Relaxed point defects in WMo (Cmmm)

Each is one defect in a periodic cell, named by the atoms that it adds and removes. Nearby atoms may have rearranged, and its site needn't be the most stable one. Unless it was free, the lattice is the bulk crystal's, which may come from another functional.

Cu in place of one W atom (CuMo24W23), relaxed in r2SCAN:
48
Lattice="9.4784 0 0 3.1595 0 -8.9366 0 8.942 -4.4683" pbc="T T T"
Mo 4.745 4.475 -11.17
Mo 7.904 4.474 -11.169
Mo 11.063 4.473 -11.168
Mo 3.162 6.748 -11.198
Mo 6.323 6.709 -11.167
Mo 9.483 6.709 -11.17
Cu 3.165 0.003 -8.935
W 6.298 0.004 -8.934
W 9.51 0.002 -8.936
W 4.752 2.246 -8.934
W 7.906 2.238 -8.935
W 11.057 2.243 -8.933
W 3.163 4.479 -8.944
W 6.326 4.474 -8.934
W 9.484 4.484 -8.927
W 4.744 6.707 -8.932
W 7.903 6.709 -8.938
W 11.064 6.703 -8.933
Mo 4.752 0.001 -6.697
Mo 7.905 0.004 -6.699
Mo 11.054 0.002 -6.685
Mo 3.163 2.201 -6.728
Mo 6.324 2.238 -6.699
Mo 9.483 2.24 -6.703
Mo 1.585 4.474 -6.701
Mo 4.744 4.477 -6.697
Mo 7.904 4.471 -6.704
Mo 3.165 6.708 -6.698
Mo 6.324 6.71 -6.702
Mo 9.485 6.746 -6.673
W 3.167 0.003 -4.467
W 6.324 0.003 -4.466
W 9.481 0.003 -4.466
W 1.584 2.245 -4.468
W 4.745 2.239 -4.464
W 7.904 2.241 -4.469
W 3.165 4.463 -4.474
W 6.322 4.474 -4.467
W 9.486 4.469 -4.457
W 1.591 6.705 -4.468
W 4.742 6.71 -4.466
W 7.897 6.702 -4.467
Mo 1.595 0.004 -2.247
Mo 4.743 0.001 -2.234
Mo 7.897 0.004 -2.236
Mo 3.165 2.239 -2.231
Mo 6.325 2.239 -2.234
Mo 9.486 2.199 -2.203

Cu in place of one Mo atom (CuMo23W24), relaxed in r2SCAN:
48
Lattice="9.4784 0 0 3.1595 0 -8.9366 0 8.942 -4.4683" pbc="T T T"
Mo 4.746 4.461 -11.159
Mo 11.061 4.475 -11.17
Mo 3.153 6.697 -11.169
Mo 6.335 6.7 -11.17
Mo 9.483 6.71 -11.169
W 4.742 6.736 -8.973
W 3.16 0.003 -8.937
W 9.483 0.002 -8.936
W 4.747 2.212 -8.897
W 7.905 2.238 -8.937
W 11.062 2.238 -8.938
W 3.164 4.473 -8.934
W 6.325 4.475 -8.935
W 9.484 4.474 -8.935
W 7.905 6.709 -8.931
W 11.063 6.71 -8.933
Cu 4.744 0.003 -6.7
Mo 7.872 0.003 -6.7
Mo 11.094 0.003 -6.701
Mo 3.153 2.247 -6.7
Mo 9.485 2.238 -6.701
Mo 6.336 2.251 -6.701
Mo 1.584 4.484 -6.692
Mo 4.743 4.487 -6.71
Mo 7.907 4.472 -6.7
Mo 3.165 6.703 -6.699
Mo 6.324 6.71 -6.699
Mo 9.483 6.714 -6.703
W 3.16 0.002 -4.452
W 6.329 0.003 -4.464
W 9.484 0.003 -4.465
W 1.584 2.238 -4.467
W 4.742 2.212 -4.502
W 7.905 2.238 -4.463
W 3.165 4.474 -4.467
W 6.323 4.475 -4.462
W 9.485 4.472 -4.471
W 4.745 6.709 -4.466
W 7.902 6.71 -4.47
W 1.587 6.735 -4.43
Mo 1.584 0.003 -2.228
Mo 4.745 0.002 -2.236
Mo 7.904 0.003 -2.232
Mo 3.164 2.244 -2.234
Mo 6.325 2.234 -2.23
Mo 9.484 2.238 -2.234
Mo 4.746 4.464 -2.241
W 3.169 0.004 -0.013
